Relaxed crystal structures

Cs2Te2 (Pbam), relaxed in r2SCAN:
{"group": "Pbam", "cell": {"a": 6.204, "b": 11.715, "c": 5.055}, "sites": [["Cs", "4g", 0.1692, 0.1371, 0], ["Te", "4h", 0.1356, 0.4039, 0.5]]}

K3Se5 (P1), relaxed in r2SCAN:
{"group": "P1", "cell": {"a": 6.555, "b": 8.841, "c": 10.114, "alpha": 85.41, "beta": 72.15, "gamma": 72.66}, "sites": [["K", "1a", 0, 0, 0], ["K", "1a", -0.0104, 0.5163, 0.1689], ["K", "1a", 0.3185, 0.5266, 0.4815], ["K", "1a", 0.3537, 0.0667, 0.3267], ["K", "1a", 0.6596, 0.5221, 0.8357], ["K", "1a", 0.7324, 0.0318, 0.6457], ["Se", "1a", 0.0747, 0.8139, 0.2938], ["Se", "1a", 0.1607, 0.2137, 0.6932], ["Se", "1a", 0.1551, 0.5612, 0.8257], ["Se", "1a", 0.263, 0.9382, 0.6619], ["Se", "1a", 0.2889, 0.2893, 0.8817], ["Se", "1a", 0.4461, 0.7336, 0.1362], ["Se", "1a", 0.5173, 0.9529, 0.9947], ["Se", "1a", 0.5855, 0.3513, 0.1755], ["Se", "1a", 0.8082, 0.1997, 0.3149], ["Se", "1a", 0.847, 0.3608, 0.4809]]}
